Relaxed structures from a DFT study of a free-standing 0.77 nm thick (111) film of RhAl (Pm-3m); 9 atomic layers, both faces Al-terminated

They can include metastable forms, forms that only their symmetry keeps from distorting, and reference structures, such as a clean host or a free molecule. Many lattices were held, and may come from another functional.

A film (5 Al and 4 Rh atoms), relaxed in PBEsol:
9
Lattice="4.2107 0 0 2.1054 3.6466 0 0 0 21.9" pbc="T T F"
Al 2.105 1.216 7.633
Rh 4.211 2.431 8.459
Al 0 0 9.124
Rh 2.105 1.216 10.155
Al 4.211 2.431 10.95
Rh 0 0 11.745
Al 2.105 1.216 12.776
Rh 4.211 2.431 13.441
Al 0 0 14.267

A film (5 Al and 4 Rh atoms), relaxed in r2SCAN:
9
Lattice="4.2107 0 0 2.1054 3.6466 0 0 0 21.9" pbc="T T F"
Al 2.105 1.216 7.63
Rh 4.211 2.431 8.453
Al 0 0 9.114
Rh 2.105 1.216 10.155
Al 4.211 2.431 10.95
Rh 0 0 11.745
Al 2.105 1.216 12.786
Rh 4.211 2.431 13.447
Al 0 0 14.27
